Relaxed structures from a DFT study of CHCHCC adsorbed on Al-terminated Al3Ta(110)

They can include metastable forms and reference structures, such as a clean host or a free molecule. Learned potentials proposed many of the starting structures, and made any amorphous part.

A slab (Al66C4H2Ta18), relaxed in rev-vdW-DF2 with the first 48 atoms held:
90
Lattice="10.8783 0 0 -2.7196 12.8247 0 0 0 25" pbc="T T F"
Al 1.36 2.138 6
Al 4.079 2.138 6
Al 6.799 2.138 6
Al 9.518 2.138 6
Al -1.36 6.412 6
Al 1.36 6.412 6
Al 4.079 6.412 6
Al 6.799 6.412 6
Al -1.36 10.687 6
Al 1.36 10.687 6
Al 4.079 10.687 6
Al 6.799 10.687 6
Al 0 0 7.36
Ta 2.72 0 7.36
Al 5.439 0 7.36
Ta 8.159 0 7.36
Ta 0 4.275 7.36
Al 2.72 4.275 7.36
Ta 5.439 4.275 7.36
Al 8.159 4.275 7.36
Al 0 8.55 7.36
Ta 2.72 8.55 7.36
Al 5.439 8.55 7.36
Ta 8.159 8.55 7.36
Al 1.36 2.138 8.72
Al 4.079 2.138 8.72
Al 6.799 2.138 8.72
Al 9.518 2.138 8.72
Al -1.36 6.412 8.72
Al 1.36 6.412 8.72
Al 4.079 6.412 8.72
Al 6.799 6.412 8.72
Al -1.36 10.687 8.72
Al 1.36 10.687 8.72
Al 4.079 10.687 8.72
Al 6.799 10.687 8.72
Ta 0 0 10.079
Al 2.72 0 10.079
Ta 5.439 0 10.079
Al 8.159 0 10.079
Al 0 4.275 10.079
Ta 2.72 4.275 10.079
Al 5.439 4.275 10.079
Ta 8.159 4.275 10.079
Ta 0 8.55 10.079
Al 2.72 8.55 10.079
Ta 5.439 8.55 10.079
Al 8.159 8.55 10.079
Al 1.365 2.141 11.409
Al 4.077 2.142 11.411
Al 6.79 2.139 11.406
Al 9.52 2.138 11.405
Al 1.353 6.408 11.411
Al 4.086 6.409 11.414
Al -1.365 10.682 11.447
Al 1.352 10.69 11.41
Al 4.083 10.691 11.409
Al 6.804 10.687 11.444
Al 6.809 6.417 11.455
Al 9.51 6.417 11.458
Ta 2.72 0.012 12.776
Ta 8.148 0.032 12.78
Ta 0.008 4.268 12.774
Ta 5.435 4.28 12.779
Ta 2.715 8.544 12.773
Al 0 0.024 12.937
Al 8.162 4.236 12.891
Ta 8.16 8.578 12.86
Al 5.431 0.015 12.999
Al 2.723 4.28 12.998
Al 0.017 8.543 13.009
Al 5.414 8.566 12.988
Al 4.074 2.147 14.047
Al 1.386 6.4 14.05
Al 1.384 10.682 14.048
Al 4.03 10.69 14.048
Al 6.79 2.148 14.054
Al 1.366 2.152 14.053
Al 9.522 2.154 14.061
Al 4.074 6.407 14.054
Al -1.248 10.781 14.134
Al 6.649 10.817 14.134
Al -1.332 6.317 14.171
Al 6.807 6.375 14.168
C 8.116 9.828 14.965
C 8.108 8.496 15.177
C 8.211 6.151 15.691
C 8.072 7.497 16.142
H 8.17 5.334 16.419
H 7.954 7.767 17.201

A slab (Al66C4H2Ta18), relaxed in rev-vdW-DF2 with the first 48 atoms held:
90
Lattice="10.8783 0 0 -2.7196 12.8247 0 0 0 25" pbc="T T F"
Al 1.36 2.138 6
Al 4.079 2.138 6
Al 6.799 2.138 6
Al 9.518 2.138 6
Al -1.36 6.412 6
Al 1.36 6.412 6
Al 4.079 6.412 6
Al 6.799 6.412 6
Al -1.36 10.687 6
Al 1.36 10.687 6
Al 4.079 10.687 6
Al 6.799 10.687 6
Al 0 0 7.36
Ta 2.72 0 7.36
Al 5.439 0 7.36
Ta 8.159 0 7.36
Ta 0 4.275 7.36
Al 2.72 4.275 7.36
Ta 5.439 4.275 7.36
Al 8.159 4.275 7.36
Al 0 8.55 7.36
Ta 2.72 8.55 7.36
Al 5.439 8.55 7.36
Ta 8.159 8.55 7.36
Al 1.36 2.138 8.72
Al 4.079 2.138 8.72
Al 6.799 2.138 8.72
Al 9.518 2.138 8.72
Al -1.36 6.412 8.72
Al 1.36 6.412 8.72
Al 4.079 6.412 8.72
Al 6.799 6.412 8.72
Al -1.36 10.687 8.72
Al 1.36 10.687 8.72
Al 4.079 10.687 8.72
Al 6.799 10.687 8.72
Ta 0 0 10.079
Al 2.72 0 10.079
Ta 5.439 0 10.079
Al 8.159 0 10.079
Al 0 4.275 10.079
Ta 2.72 4.275 10.079
Al 5.439 4.275 10.079
Ta 8.159 4.275 10.079
Ta 0 8.55 10.079
Al 2.72 8.55 10.079
Ta 5.439 8.55 10.079
Al 8.159 8.55 10.079
Al 4.072 2.133 11.411
Al 6.806 2.134 11.414
Al -1.354 6.412 11.445
Al 1.354 6.407 11.447
Al 4.072 6.415 11.41
Al 6.803 6.416 11.409
Al -1.358 10.688 11.405
Al 1.365 10.691 11.409
Al 4.078 10.691 11.411
Al 6.791 10.689 11.406
Al 1.351 2.142 11.458
Al 9.528 2.142 11.455
Ta 8.154 0.005 12.778
Ta 5.435 4.269 12.773
Ta 2.721 8.562 12.776
Ta 8.149 8.581 12.78
Ta 0.008 12.818 12.774
Ta 0.002 4.303 12.861
Al 0 8.574 12.937
Al 8.162 12.785 12.89
Al 5.443 0.005 12.998
Al 2.737 4.269 13.008
Al 8.134 4.291 12.989
Al 5.432 8.565 12.999
Al 4.105 6.408 14.047
Al 6.751 6.415 14.048
Al 4.075 10.696 14.047
Al 4.105 2.125 14.05
Al 6.793 2.131 14.054
Al 1.474 6.507 14.133
Al 9.37 6.542 14.134
Al -1.356 10.703 14.061
Al 1.367 10.701 14.053
Al 6.791 10.698 14.054
Al 1.386 2.044 14.171
Al 9.525 2.098 14.167
C -0.04 5.553 14.966
C -0.044 4.222 15.178
C 0.05 1.876 15.69
C -0.076 3.223 16.144
H 0.01 1.058 16.418
H -0.183 3.493 17.204

A slab (Al66C4H2Ta18), relaxed in rev-vdW-DF2 with the first 48 atoms held:
90
Lattice="10.8783 0 0 -2.7196 12.8247 0 0 0 25" pbc="T T F"
Al 1.36 2.138 6
Al 4.079 2.138 6
Al 6.799 2.138 6
Al 9.518 2.138 6
Al -1.36 6.412 6
Al 1.36 6.412 6
Al 4.079 6.412 6
Al 6.799 6.412 6
Al -1.36 10.687 6
Al 1.36 10.687 6
Al 4.079 10.687 6
Al 6.799 10.687 6
Al 0 0 7.36
Ta 2.72 0 7.36
Al 5.439 0 7.36
Ta 8.159 0 7.36
Ta 0 4.275 7.36
Al 2.72 4.275 7.36
Ta 5.439 4.275 7.36
Al 8.159 4.275 7.36
Al 0 8.55 7.36
Ta 2.72 8.55 7.36
Al 5.439 8.55 7.36
Ta 8.159 8.55 7.36
Al 1.36 2.138 8.72
Al 4.079 2.138 8.72
Al 6.799 2.138 8.72
Al 9.518 2.138 8.72
Al -1.36 6.412 8.72
Al 1.36 6.412 8.72
Al 4.079 6.412 8.72
Al 6.799 6.412 8.72
Al -1.36 10.687 8.72
Al 1.36 10.687 8.72
Al 4.079 10.687 8.72
Al 6.799 10.687 8.72
Ta 0 0 10.079
Al 2.72 0 10.079
Ta 5.439 0 10.079
Al 8.159 0 10.079
Al 0 4.275 10.079
Ta 2.72 4.275 10.079
Al 5.439 4.275 10.079
Ta 8.159 4.275 10.079
Ta 0 8.55 10.079
Al 2.72 8.55 10.079
Ta 5.439 8.55 10.079
Al 8.159 8.55 10.079
Al 1.365 2.138 11.444
Al 4.074 2.131 11.447
Al 6.791 2.14 11.41
Al 9.522 2.141 11.409
Al 1.361 6.413 11.406
Al 4.084 6.415 11.409
Al 6.797 6.416 11.411
Al 9.51 6.414 11.406
Al 4.072 10.683 11.411
Al 6.805 10.684 11.414
Al -1.35 10.693 11.454
Al 1.352 10.692 11.459
Ta -0.011 4.307 12.78
Ta 5.439 4.286 12.777
Ta 2.728 8.543 12.774
Ta 8.154 8.556 12.779
Ta 5.434 12.819 12.773
Ta 2.721 0.027 12.86
Al 2.719 4.298 12.937
Al 0.004 8.511 12.893
Al 10.852 0.018 12.986
Al 8.15 4.29 12.999
Al 5.443 8.554 12.998
Al 2.736 12.817 13.01
Al 6.822 2.132 14.048
Al 9.468 2.14 14.048
Al 6.794 6.422 14.047
Al 4.107 10.674 14.05
Al 4.189 2.228 14.134
Al 1.209 2.268 14.133
Al 1.363 6.429 14.061
Al 4.085 6.426 14.053
Al 9.51 6.424 14.054
Al 6.795 10.682 14.054
Al 1.39 10.59 14.172
Al -1.35 10.654 14.169
C 2.672 1.275 14.965
C -0.056 12.768 15.174
C 0.059 10.424 15.694
C -0.092 11.77 16.142
H 0.015 9.607 16.422
H -0.219 12.039 17.2
